Relaxed point defects in Ga8SbAs7 (R3m)

Each is one defect in a periodic cell, named by the atoms that it adds and removes. Nearby atoms may have rearranged, and its site needn't be the most stable one. Unless it was free, the lattice is the bulk crystal's, which may come from another functional.

One interstitial As atom (As50Ga56Sb7, charge -2, atomic moments summing to 0.6 μB), relaxed in r2SCAN:
113
Lattice="-2.0245 -10.5195 0 8.0979 -7.013 0 2.0245 1.1688 26.4728" pbc="T T T"
Ga 4.151 -14.004 0.05
Ga -1.958 -10.487 0.003
Ga 2.097 -10.468 0.034
Ga 6.148 -10.472 0.005
Ga 4.12 -6.975 0.022
Ga 2.092 -3.452 0.024
Ga 0.08 -6.946 0.077
Sb 4.106 -14.007 2.689
Sb 2.064 -10.486 2.68
Sb 6.123 -10.494 2.662
Sb 0.051 -6.974 2.716
Sb 4.097 -6.988 2.675
Sb 8.139 -6.988 2.657
Sb 2.064 -3.47 2.673
Ga 6.117 -15.188 3.714
Ga 0.029 -11.663 3.698
Ga 4.086 -11.667 3.69
Ga 2.069 -8.162 3.721
Ga 6.113 -8.168 3.697
Ga 4.081 -4.656 3.694
Ga 0.037 -4.639 3.725
As 4.071 -11.67 6.13
As 6.103 -8.171 6.138
As 4.074 -4.661 6.137
As 2.044 -1.146 6.139
As 6.102 -15.183 6.152
As 2.055 -8.162 6.159
As 0.028 -4.65 6.161
Ga 2.032 -12.85 6.931
Ga 6.083 -12.845 6.936
Ga 4.069 -9.349 6.945
Ga 6.089 -5.848 6.941
Ga 0.016 -9.345 6.957
Ga 8.115 -9.338 6.965
Ga 2.044 -5.835 6.96
As 2.02 -12.849 9.377
As 6.064 -12.84 9.381
As 4.058 -9.351 9.394
As 0.005 -9.341 9.403
As 8.108 -9.342 9.414
As 6.08 -5.856 9.389
As 2.037 -5.84 9.411
Ga 4.03 -14.042 10.162
Ga 2.019 -10.526 10.199
Ga 6.072 -10.517 10.222
Ga -0.023 -7.003 10.182
Ga 4.052 -7.035 10.216
Ga 8.098 -7.017 10.233
Ga 2.023 -3.511 10.219
As 4.007 -14.052 12.589
As 1.997 -10.536 12.634
As -0.047 -7.003 12.615
As 6.051 -10.525 12.667
As 4.025 -7.057 12.656
As 8.074 -7.03 12.684
As 2.015 -3.521 12.663
Ga 6.015 -15.197 13.426
Ga 4.013 -11.737 13.41
Ga 1.949 -8.2 13.41
Ga 4.024 -4.732 13.441
Ga 8.071 -11.701 13.473
Ga 2.003 -1.194 13.497
Ga 6.032 -8.214 13.551
As 4.009 -11.797 15.821
As 1.83 -8.169 15.815
As 5.961 -15.089 15.854
As 8.11 -11.651 15.918
As 4.015 -4.818 15.867
As 2.116 -1.161 15.932
As 6.266 -8.102 16.018
Ga -0.193 -9.292 16.644
Ga 6.066 -12.785 16.72
Ga 1.966 -5.907 16.708
Ga 4.085 -2.526 16.652
Ga 8.242 -9.332 16.778
Ga 6.087 -5.785 16.781
Ga 3.137 -9.852 16.988
As 4.984 -8.819 18.056
Ga 1.941 -10.547 18.95
As -0.167 -9.321 19.092
As 4.062 -2.466 19.1
As 6.07 -12.791 19.176
As 8.171 -9.409 19.238
As 2.031 -5.929 19.152
As 6.018 -5.79 19.245
Ga 8.076 -14.027 19.949
Ga 5.902 -10.428 19.874
Ga 4.004 -7.228 19.874
Ga 8.03 -7.038 19.945
Ga 2.085 -3.588 19.963
Ga 6.115 -3.467 19.997
As 3.475 -9.677 20.547
As 8.198 -13.983 22.429
As 6.225 -10.472 22.425
As 8.162 -6.963 22.419
As 4.146 -6.905 22.427
As 2.156 -3.483 22.431
As 6.175 -3.401 22.468
As 2.212 -10.408 22.603
Ga 2.114 -1.119 23.141
Ga 8.209 -11.643 23.236
Ga 6.127 -8.144 23.217
Ga 8.178 -4.628 23.2
Ga 4.214 -11.613 23.325
Ga 2.145 -8.073 23.308
Ga 4.171 -4.623 23.26
As 2.11 -1.119 25.646
As 8.197 -11.643 25.71
As 6.15 -8.128 25.688
As 4.135 -4.609 25.723
As 8.178 -4.63 25.681
As 4.165 -11.646 25.77
As 2.103 -8.092 25.758

One interstitial Sb atom (As49Ga56Sb8, charge +1), relaxed in r2SCAN:
113
Lattice="-2.0245 -10.5195 0 8.0979 -7.013 0 2.0245 1.1688 26.4728" pbc="T T T"
Ga 6.29 -10.566 0.035
Ga -0.012 -6.961 0.022
Ga 2.13 -3.561 0.009
Ga 8.069 -7.145 0.066
Ga 3.96 -6.96 0.157
As 3.121 -11.606 0.315
Ga 1.435 -10.041 0.632
Sb 4.031 -13.94 2.589
Sb 6.085 -10.423 2.661
Sb -0.015 -6.875 2.679
Sb 8.066 -6.914 2.695
Sb 2.081 -3.376 2.658
Sb 4.034 -6.901 2.771
Sb 1.922 -10.191 3.137
Ga 6.053 -15.069 3.704
Ga 4.021 -11.593 3.657
Ga 6.056 -8.111 3.741
Ga 0.024 -4.532 3.706
Ga -0.087 -11.608 3.812
Ga 4.07 -4.552 3.751
Ga 1.972 -7.832 3.973
As 6.078 -15.097 6.141
As 4.063 -11.595 6.126
As 6.078 -8.093 6.171
As 0.017 -4.571 6.153
As 4.067 -4.566 6.182
As 2.007 -1.09 6.23
As 2.028 -8.008 6.346
Ga 6.076 -12.769 6.943
Ga 2.041 -12.762 6.974
Ga -0.019 -9.261 6.986
Ga 4.056 -9.276 6.972
Ga 8.077 -9.28 6.997
Ga 6.08 -5.76 6.956
Ga 2.027 -5.682 7.056
As 2.042 -12.782 9.418
As 6.085 -12.794 9.394
As 0.001 -9.283 9.429
As 4.067 -9.288 9.418
As 8.096 -9.291 9.435
As 6.09 -5.778 9.404
As 2.038 -5.743 9.477
Ga 4.055 -13.973 10.2
Ga 2.03 -10.459 10.207
Ga 6.071 -10.48 10.217
Ga -0.002 -6.954 10.21
Ga 4.061 -6.956 10.205
Ga 8.096 -6.963 10.214
Ga 2.032 -3.424 10.234
As 4.066 -13.993 12.648
As 2.037 -10.486 12.653
As 6.086 -10.495 12.657
As 0.013 -6.981 12.655
As 4.069 -6.979 12.652
As 8.107 -6.983 12.658
As 2.043 -3.46 12.671
Ga 6.079 -15.178 13.439
Ga 4.052 -11.67 13.444
Ga 8.108 -11.669 13.437
Ga 2.035 -8.161 13.435
Ga 6.078 -8.171 13.442
Ga 4.06 -4.653 13.445
Ga 2.03 -1.139 13.455
As 6.094 -15.2 15.886
As 4.067 -11.69 15.893
As 8.116 -11.691 15.884
As 2.043 -8.179 15.886
As 6.095 -8.192 15.888
As 4.07 -4.68 15.895
As 2.051 -1.161 15.899
Ga 6.086 -12.878 16.666
Ga 0.015 -9.357 16.683
Ga 4.058 -9.364 16.674
Ga 8.12 -9.365 16.665
Ga 2.03 -5.857 16.675
Ga 6.087 -5.869 16.666
Ga 4.063 -2.354 16.679
As 6.097 -12.902 19.117
As 0.032 -9.371 19.136
As 4.078 -9.382 19.127
As 8.138 -9.386 19.115
As 2.036 -5.87 19.13
As 6.101 -5.897 19.115
As 4.077 -2.371 19.134
Ga 2.047 -10.56 19.908
Ga 6.106 -10.573 19.871
Ga 0.011 -7.051 19.939
Ga 4.051 -7.05 19.892
Ga 8.13 -7.063 19.896
Ga 6.091 -3.577 19.881
Ga 2.048 -3.55 19.924
As 6.135 -10.6 22.313
As 6.109 -3.605 22.33
As 8.119 -14.089 22.408
As 2.061 -10.571 22.372
As 8.144 -7.083 22.352
As 4.055 -7.048 22.351
As 2.065 -3.556 22.386
Ga 4.098 -11.778 23.009
Ga 6.071 -8.265 23.003
Ga 8.144 -11.752 23.185
Ga 2.058 -8.255 23.166
Ga 8.109 -4.778 23.177
Ga 4.075 -4.731 23.186
Ga 2.062 -1.237 23.185
As 4.232 -12.165 25.413
As 8.135 -11.701 25.644
Sb 6.128 -8.242 25.62
As 1.803 -8.099 25.635
As 8.106 -4.923 25.644
As 2.198 -1.226 25.645
As 4.046 -4.703 25.657
Ga 6.249 -13.173 26.41

One interstitial Sb atom (As49Ga56Sb8, charge +3), loosely relaxed in r2SCAN:
113
Lattice="-2.0245 -10.5195 0 8.0979 -7.013 0 2.0245 1.1688 26.4728" pbc="T T T"
Ga 4.028 -14.034 0.023
Ga 2.071 -10.562 0.028
Ga 0.013 -7.015 0.049
Ga 2.054 -3.465 0.023
Sb 6.082 -8.171 1.236
Sb 4.098 -13.961 2.667
Sb 6.091 -10.647 2.68
Sb 1.99 -10.506 2.671
Sb 0.016 -6.984 2.707
Sb 3.951 -6.919 2.713
Sb 8.244 -6.928 2.735
Sb 2.076 -3.532 2.672
Ga 6.067 -15.102 3.815
Ga 0.055 -11.776 3.807
Ga 3.964 -11.651 3.804
Ga 1.984 -8.223 3.803
Ga 0.093 -4.669 3.813
Ga 4.139 -4.571 3.809
Ga 6.087 -8.153 4.004
As 6.102 -15.169 6.224
As 4.073 -11.668 6.216
As 2.048 -8.163 6.216
As 0.027 -4.654 6.22
As 4.08 -4.651 6.219
As 2.057 -1.157 6.222
As 6.099 -8.166 6.379
Ga 2.046 -12.846 7.045
Ga 6.09 -12.839 7.03
Ga 0.019 -9.343 7.02
Ga 2.048 -5.835 7.018
Ga 4.023 -9.364 7.065
Ga 6.095 -5.786 7.063
Ga 0.064 -2.35 7.065
As 2.057 -5.823 9.449
As 2.049 -12.837 9.473
As 6.1 -12.837 9.46
As 0.028 -9.334 9.452
As 4.066 -9.335 9.487
As 8.129 -9.331 9.486
As 6.102 -5.816 9.486
Ga 0.024 -7.003 10.241
Ga 4.069 -14.005 10.27
Ga 2.033 -10.513 10.271
Ga 6.091 -10.513 10.261
Ga 4.065 -7 10.26
Ga 8.122 -6.998 10.264
Ga 2.047 -3.502 10.266
As 4.078 -14.009 12.703
As 2.046 -10.505 12.703
As 6.096 -10.504 12.695
As 0.027 -6.995 12.68
As 4.07 -6.995 12.694
As 8.122 -6.996 12.698
As 2.05 -3.495 12.7
Ga 6.098 -15.185 13.478
Ga 4.066 -11.681 13.481
Ga 8.112 -11.684 13.476
Ga 2.038 -8.174 13.477
Ga 6.086 -8.175 13.475
Ga 4.067 -4.669 13.482
Ga 2.039 -1.166 13.48
As 6.098 -15.181 15.926
As 4.07 -11.675 15.928
As 8.117 -11.677 15.925
As 2.043 -8.168 15.926
As 6.091 -8.167 15.923
As 4.07 -4.664 15.929
As 2.045 -1.161 15.927
Ga 6.086 -12.853 16.709
Ga 0.013 -9.353 16.702
Ga 4.059 -9.347 16.704
Ga 8.105 -9.347 16.699
Ga 2.034 -5.841 16.708
Ga 6.089 -5.84 16.703
Ga 4.064 -2.335 16.706
As 6.092 -12.845 19.17
As 0.021 -9.351 19.159
As 4.068 -9.341 19.164
As 8.107 -9.338 19.155
As 2.042 -5.833 19.169
As 6.098 -5.828 19.159
As 4.073 -2.326 19.166
Ga 2.037 -10.521 19.937
Ga 6.082 -10.514 19.937
Ga 0.007 -7.027 19.915
Ga 4.069 -7.009 19.915
Ga 8.107 -7.013 19.922
Ga 2.028 -3.494 19.908
Ga 6.088 -3.505 19.937
As 8.12 -14.043 22.384
As 2.054 -10.512 22.413
As 6.092 -10.519 22.413
As 4.084 -6.992 22.383
As 8.115 -7.004 22.395
As 2.026 -3.483 22.376
As 6.089 -3.494 22.41
Ga 8.113 -11.718 23.116
Ga 2.061 -8.174 23.135
Ga 4.035 -4.662 23.119
Ga 4.062 -11.691 23.187
Ga 6.093 -8.183 23.156
Ga 8.103 -4.684 23.157
Ga 2.033 -1.158 23.152
As 8.114 -11.839 25.582
As 2.202 -8.118 25.609
As 3.923 -4.574 25.587
As 4.079 -11.688 25.66
As 6.082 -8.18 25.67
As 8.099 -4.655 25.661
As 2.063 -1.142 25.661
Ga 8.127 -9.577 26.358
Ga 0.204 -9.227 26.385
Ga 5.876 -5.725 26.366

One interstitial Sb atom (As49Ga56Sb8, charge -1), loosely relaxed in r2SCAN:
113
Lattice="-2.0245 -10.5195 0 8.0979 -7.013 0 2.0245 1.1688 26.4728" pbc="T T T"
Ga -0.002 -7.016 0.023
Ga 4.045 -7.033 0.021
Ga 2.036 -3.51 0.013
Ga 0.006 -0.019 0.021
Sb 1.926 -10.455 2.326
Sb 4.056 -14.179 2.544
Sb 6.186 -10.471 2.542
Sb 0.055 -7.019 2.679
Sb 4.039 -7.036 2.676
Sb 8.144 -7.047 2.681
Sb 2.049 -3.487 2.666
Ga 4.07 -11.732 3.005
Ga 6.112 -15.211 3.671
Ga 0.1 -11.68 3.732
Ga 6.066 -8.188 3.702
Ga 0.021 -4.68 3.703
Ga 4.032 -4.694 3.719
Ga 2.053 -8.276 3.753
Sb 3.121 -11.003 5.204
As 6.083 -15.22 6.117
As 6.03 -8.131 6.145
As 0 -4.561 6.144
As 1.939 -8.001 6.215
As 4.061 -4.645 6.16
As 1.988 -1.183 6.193
Ga -0.01 -9.348 6.947
Ga 6.288 -12.968 7.01
Ga 2.039 -12.88 7.021
Ga 8.012 -9.258 6.979
Ga 3.999 -9.205 6.973
Ga 6.063 -5.81 6.954
Ga 1.968 -5.709 6.991
As 4.288 -11.828 7.439
As -0.003 -9.339 9.416
As 8.043 -9.32 9.435
As 6.07 -5.794 9.416
As 1.936 -12.868 9.5
As 6.198 -12.907 9.526
As 4.019 -9.242 9.458
As 2.022 -5.777 9.457
Ga 4.05 -13.982 10.2
Ga 2.007 -10.51 10.21
Ga 6.027 -10.525 10.182
Ga 8.075 -6.988 10.21
Ga 0.079 -7.048 10.304
Ga 4.034 -6.942 10.264
Ga 1.941 -3.473 10.294
As 4.048 -13.993 12.67
As 2.019 -10.487 12.674
As 6.055 -10.492 12.659
As 0.03 -7.009 12.739
As 4.049 -6.956 12.711
As 8.09 -6.981 12.67
As 1.986 -3.481 12.731
Ga 6.058 -15.178 13.468
Ga 4.032 -11.667 13.462
Ga 8.057 -11.678 13.485
Ga 2.043 -8.175 13.508
Ga 6.063 -8.166 13.464
Ga 4.036 -4.632 13.482
Ga 2.008 -1.141 13.472
As 6.064 -15.173 15.922
As 4.037 -11.664 15.917
As 8.079 -11.675 15.934
As 6.075 -8.161 15.92
As 4.044 -4.643 15.931
As 2.016 -1.139 15.926
As 2.034 -8.163 15.95
Ga 6.043 -12.847 16.716
Ga -0.014 -9.334 16.716
Ga 4.05 -9.342 16.723
Ga 8.087 -9.344 16.716
Ga 2.011 -5.827 16.718
Ga 6.058 -5.834 16.715
Ga 4.031 -2.318 16.72
As 6.052 -12.84 19.161
As -0.002 -9.331 19.162
As 4.056 -9.336 19.169
As 8.097 -9.341 19.164
As 2.016 -5.83 19.168
As 6.07 -5.836 19.163
As 4.041 -2.32 19.169
Ga 8.067 -14.012 19.942
Ga 8.092 -7.012 19.944
Ga 2.019 -10.509 19.951
Ga 6.066 -10.516 19.967
Ga 4.035 -7.006 19.958
Ga 2.013 -3.505 19.965
Ga 6.054 -3.511 19.955
As 8.067 -14.004 22.379
As 2.036 -10.502 22.39
As 6.077 -10.515 22.415
As 4.049 -6.999 22.406
As 8.114 -7.02 22.38
As 2.03 -3.503 22.416
As 6.071 -3.52 22.4
Ga 1.981 -8.158 23.147
Ga 4.042 -11.713 23.183
Ga 8.093 -11.69 23.221
Ga 6.079 -8.175 23.184
Ga 4.04 -4.681 23.229
Ga 8.09 -4.708 23.186
Ga 2.043 -1.165 23.182
As 4.061 -11.706 25.622
As 6.099 -8.17 25.622
As 1.968 -8.14 25.575
As 8.106 -4.722 25.628
As 2.073 -1.155 25.619
As 8.105 -11.685 25.67
As 4.06 -4.675 25.682
Ga 3.996 -9.322 26.232
Ga 6.077 -12.923 26.409
Ga 8.149 -9.331 26.411

One interstitial Sb atom (As49Ga56Sb8, charge -3), loosely relaxed in r2SCAN:
113
Lattice="-2.0245 -10.5195 0 8.0979 -7.013 0 2.0245 1.1688 26.4728" pbc="T T T"
Ga 3.948 -13.858 0.008
Ga 2.218 -10.354 0.02
Ga -0.078 -7.026 0.038
Ga 6.196 -10.453 0.075
Ga 4.041 -6.985 0.076
Ga -1.164 -10.969 0.167
Sb 6.933 -6.582 1.323
Ga -0.185 -11.587 2.229
Sb 2 -3.568 2.595
Sb 4.022 -14.057 2.688
Sb 2.083 -10.521 2.659
Sb 6.046 -10.487 2.729
Sb -0.113 -7.069 2.691
Sb 3.913 -6.995 2.766
Ga -0.034 -4.69 3.721
Ga 5.983 -15.289 3.762
Ga 4.041 -11.753 3.791
Ga 1.9 -8.22 3.777
Ga 5.989 -8.149 3.782
Ga 3.996 -4.634 3.778
Sb 0.297 -0.248 4.063
As 4.038 -11.686 6.249
As 1.945 -8.193 6.228
As -0.005 -4.635 6.189
As 4.045 -4.642 6.226
As 2.079 -1.185 6.17
As 6.05 -15.104 6.277
As 5.967 -8.213 6.289
Ga 2.002 -5.841 6.946
Ga -0.08 -9.415 7.012
Ga 8.121 -9.289 6.978
Ga 6.054 -5.845 6.989
Ga 2 -12.829 7.096
Ga 6.069 -12.812 7.054
Ga 3.959 -9.359 7.051
As 2.015 -5.837 9.434
As 2.056 -12.881 9.544
As 6.074 -12.822 9.508
As 4.006 -9.36 9.51
As -0.006 -9.348 9.482
As 8.09 -9.35 9.461
As 6.07 -5.839 9.467
Ga -0.007 -7.017 10.245
Ga 4.029 -7.013 10.235
Ga 8.087 -7.023 10.243
Ga 2.01 -3.516 10.243
Ga 4.066 -14.046 10.293
Ga 1.991 -10.543 10.291
Ga 6.057 -10.501 10.276
As 4.075 -14.037 12.743
As 2.02 -10.527 12.739
As 6.074 -10.504 12.73
As 0.01 -7.008 12.708
As 4.049 -7.007 12.7
As 8.099 -7.009 12.705
As 2.023 -3.511 12.707
Ga 6.089 -15.207 13.522
Ga 4.049 -11.7 13.509
Ga 8.091 -11.695 13.51
Ga 2.024 -8.191 13.502
Ga 6.068 -8.175 13.509
Ga 4.045 -4.683 13.502
Ga 2.007 -1.182 13.508
As 2.041 -8.183 15.949
As 6.099 -15.19 15.965
As 4.064 -11.692 15.955
As 8.106 -11.684 15.959
As 6.084 -8.168 15.956
As 4.059 -4.673 15.95
As 2.022 -1.162 15.955
Ga 2.027 -5.857 16.748
Ga 4.043 -2.339 16.739
Ga 6.08 -12.863 16.772
Ga 0.013 -9.354 16.768
Ga 4.06 -9.362 16.751
Ga 8.094 -9.353 16.765
Ga 6.084 -5.838 16.758
As 6.089 -12.854 19.213
As 4.078 -9.358 19.187
As 0.027 -9.34 19.206
As 8.113 -9.345 19.204
As 2.05 -5.859 19.181
As 6.112 -5.823 19.192
As 4.05 -2.325 19.173
Ga 2.042 -10.522 20.003
Ga 6.089 -10.526 20.022
Ga 0.013 -7.012 20.022
Ga 4.091 -7.022 19.963
Ga 8.123 -7.011 20.011
Ga 2.033 -3.532 19.971
Ga 6.056 -3.487 20.005
As 2.065 -10.52 22.427
As 4.132 -7.032 22.381
As 8.172 -7.011 22.441
As 2.065 -3.549 22.392
As 6.083 -3.49 22.428
As 8.14 -14.027 22.459
As 6.115 -10.524 22.461
Ga 2.1 -8.177 23.198
Ga 6.151 -8.183 23.246
Ga 4.074 -4.724 23.218
Ga 8.103 -4.669 23.232
Ga 2.08 -1.238 23.198
Ga 4.071 -11.682 23.289
Ga 8.135 -11.694 23.285
As 2.214 -8.118 25.601
As 4.015 -4.831 25.637
As 7.823 -4.409 25.602
As 2.19 -1.341 25.593
As 8.091 -11.635 25.727
As 3.991 -11.542 25.716
As 6.268 -8.109 25.674
Ga 4.133 -2.555 26.438

One interstitial Sb atom (As49Ga56Sb8, charge +2, atomic moments summing to 0.6 μB), loosely relaxed in r2SCAN:
113
Lattice="-2.0245 -10.5195 0 8.0979 -7.013 0 2.0245 1.1688 26.4728" pbc="T T T"
Ga 2.046 -10.54 0.036
Ga 0.018 -7.036 0.042
Ga 2.043 -3.454 0.033
Sb 5.956 -8.141 1.193
Sb 4.103 -14.02 2.63
Sb 6.102 -10.654 2.737
Sb 2.014 -10.551 2.684
Sb 0.02 -7.024 2.7
Sb 3.932 -6.975 2.734
Sb 2.066 -3.55 2.687
Sb 8.181 -6.993 2.755
Ga 6.073 -15.162 3.782
Ga 0.045 -11.783 3.799
Ga 3.997 -11.723 3.781
Ga 1.966 -8.275 3.81
Ga 0.086 -4.715 3.813
Ga 4.139 -4.614 3.775
Ga 6.057 -8.266 4.021
As 6.104 -15.171 6.206
As 4.079 -11.67 6.204
As 2.054 -8.169 6.224
As 0.04 -4.656 6.228
As 4.088 -4.653 6.202
As 2.063 -1.159 6.221
As 6.117 -8.145 6.406
Ga 2.055 -12.849 7.033
Ga 6.097 -12.845 7.011
Ga 0.017 -9.344 7.016
Ga 2.057 -5.834 7.014
Ga 4.048 -9.359 7.057
Ga 6.1 -5.778 7.068
Ga 0.066 -2.347 7.067
As 6.102 -12.841 9.45
As 2.054 -12.842 9.468
As 0.023 -9.336 9.453
As 4.067 -9.342 9.485
As 8.137 -9.339 9.492
As 2.061 -5.826 9.451
As 6.101 -5.805 9.493
Ga 0.024 -7.004 10.239
Ga 4.073 -14 10.276
Ga 2.033 -10.516 10.265
Ga 6.093 -10.519 10.254
Ga 4.068 -7.004 10.253
Ga 8.117 -7.001 10.259
Ga 2.054 -3.506 10.269
As 4.082 -14.003 12.709
As 2.044 -10.505 12.7
As 6.098 -10.505 12.693
As 0.03 -6.994 12.682
As 4.074 -6.997 12.691
As 8.121 -6.996 12.698
As 2.056 -3.498 12.703
Ga 6.099 -15.185 13.481
Ga 4.066 -11.676 13.485
Ga 8.114 -11.683 13.479
Ga 2.041 -8.174 13.477
Ga 6.087 -8.176 13.476
Ga 4.074 -4.67 13.482
Ga 2.037 -1.166 13.478
As 6.102 -15.175 15.929
As 4.072 -11.668 15.93
As 8.124 -11.674 15.927
As 2.044 -8.161 15.926
As 6.093 -8.164 15.924
As 4.081 -4.658 15.927
As 2.044 -1.157 15.922
Ga 6.089 -12.845 16.713
Ga 0.016 -9.351 16.705
Ga 4.06 -9.34 16.71
Ga 8.106 -9.344 16.704
Ga 2.049 -5.832 16.709
Ga 6.095 -5.838 16.711
Ga 4.063 -2.327 16.705
As 6.098 -12.837 19.168
As 0.022 -9.344 19.156
As 4.068 -9.331 19.168
As 8.109 -9.33 19.157
As 2.059 -5.819 19.162
As 6.101 -5.824 19.165
As 4.069 -2.312 19.156
Ga 2.036 -10.51 19.945
Ga 6.082 -10.507 19.948
Ga 0.028 -7.014 19.897
Ga 4.074 -7.003 19.942
Ga 8.111 -7.008 19.94
Ga 2.031 -3.483 19.92
Ga 6.081 -3.492 19.926
As 8.147 -14.018 22.346
As 2.046 -10.496 22.413
As 6.096 -10.503 22.42
As 4.085 -6.985 22.407
As 8.122 -6.976 22.404
As 2.024 -3.466 22.379
As 6.075 -3.468 22.385
Ga 8.117 -11.708 23.125
Ga 4.034 -4.646 23.126
Ga 8.116 -4.62 23.102
Ga 4.055 -11.673 23.192
Ga 2.056 -8.167 23.161
Ga 6.107 -8.164 23.186
Ga 2.033 -1.146 23.182
As 8.132 -11.833 25.58
As 2.143 -8.143 25.633
As 3.925 -4.569 25.591
As 8.106 -4.564 25.556
As 4.061 -11.665 25.661
As 6.089 -8.191 25.699
As 2.048 -1.135 25.678
Ga 5.93 -5.664 26.311
Ga 6.056 -12.828 26.442
Ga 8.159 -9.599 26.448
Ga 0.103 -9.223 26.417

One interstitial Sb atom (As49Ga56Sb8, charge -2, atomic moments summing to 0.5 μB), relaxed in r2SCAN:
113
Lattice="-2.0245 -10.5195 0 8.0979 -7.013 0 2.0245 1.1688 26.4728" pbc="T T T"
Ga 2.215 -10.358 0.036
Ga -0.095 -7.03 0.042
Ga 6.179 -10.479 0.058
Ga 3.964 -6.977 0.069
Ga -1.136 -10.972 0.169
Sb 6.917 -6.631 1.334
Ga -0.167 -11.6 2.233
Sb 2.019 -3.578 2.599
Sb 4.051 -14.084 2.653
Sb 2.093 -10.53 2.671
Sb 6.072 -10.468 2.716
Sb -0.089 -7.054 2.703
Sb 3.91 -7.006 2.77
Ga -0.016 -4.672 3.734
Ga 6.027 -15.253 3.824
Ga 4.077 -11.756 3.758
Ga 1.908 -8.232 3.8
Ga 4.019 -4.638 3.77
Ga 5.96 -8.155 3.866
Sb 0.286 -0.234 4.033
As 4.041 -11.701 6.221
As 1.951 -8.196 6.242
As 4.043 -4.653 6.215
As 0.002 -4.638 6.195
As 2.067 -1.181 6.153
As 6.049 -15.105 6.299
As 5.974 -8.226 6.332
Ga -0.071 -9.421 7.027
Ga 2.004 -5.845 6.965
Ga 6.047 -5.848 7.001
Ga 0.036 -2.289 7.001
Ga 1.993 -12.838 7.067
Ga 6.07 -12.805 7.056
Ga 3.956 -9.384 7.052
As 2.016 -5.834 9.443
As 2.054 -12.875 9.519
As 6.072 -12.824 9.508
As 4.006 -9.367 9.506
As 8.093 -9.351 9.472
As -0.009 -9.347 9.489
As 6.067 -5.836 9.47
Ga -0.009 -7.014 10.248
Ga 4.029 -7.018 10.235
Ga 2.018 -3.512 10.249
Ga 4.058 -14.04 10.291
Ga 1.99 -10.546 10.289
Ga 6.058 -10.503 10.28
Ga 8.083 -7.022 10.25
As 4.071 -14.033 12.739
As 2.019 -10.525 12.736
As 6.075 -10.505 12.73
As 0.009 -7.007 12.708
As 4.05 -7.007 12.698
As 8.099 -7.008 12.709
As 2.027 -3.508 12.709
Ga 6.087 -15.205 13.519
Ga 4.048 -11.698 13.508
Ga 8.094 -11.694 13.509
Ga 2.023 -8.19 13.498
Ga 6.068 -8.175 13.509
Ga 4.046 -4.683 13.502
Ga 2.009 -1.18 13.51
As 2.042 -8.182 15.947
As 6.102 -15.189 15.965
As 4.067 -11.691 15.955
As 8.108 -11.684 15.96
As 6.087 -8.169 15.957
As 4.062 -4.676 15.951
As 2.029 -1.165 15.959
Ga 4.06 -9.361 16.745
Ga 2.028 -5.857 16.745
Ga 4.051 -2.343 16.737
Ga 6.082 -12.863 16.771
Ga 0.016 -9.356 16.762
Ga 8.097 -9.354 16.763
Ga 6.089 -5.84 16.753
As 6.092 -12.852 19.217
As 4.079 -9.357 19.184
As 0.029 -9.34 19.204
As 8.115 -9.343 19.205
As 2.051 -5.859 19.183
As 6.111 -5.824 19.191
As 4.058 -2.327 19.176
Ga 2.043 -10.524 19.992
Ga 6.089 -10.523 20.019
Ga 0.014 -7.015 20.018
Ga 4.091 -7.024 19.958
Ga 8.123 -7.01 20.004
Ga 2.036 -3.531 19.962
Ga 6.064 -3.492 20.004
As 2.064 -10.511 22.423
As 4.125 -7.025 22.381
As 8.164 -7.001 22.438
As 2.061 -3.529 22.387
As 6.081 -3.482 22.435
As 8.141 -14.019 22.462
As 6.114 -10.51 22.463
Ga 2.097 -8.173 23.194
Ga 6.142 -8.17 23.245
Ga 4.063 -4.715 23.197
Ga 8.106 -4.664 23.222
Ga 2.074 -1.216 23.193
Ga 4.071 -11.671 23.28
Ga 8.134 -11.684 23.263
As 2.218 -8.11 25.602
As 3.974 -4.799 25.621
As 7.803 -4.437 25.601
As 2.165 -1.335 25.594
As 8.075 -11.646 25.71
As 3.988 -11.544 25.715
As 6.258 -8.105 25.678
Ga 5.963 -12.705 26.445
Ga 4.119 -2.538 26.443
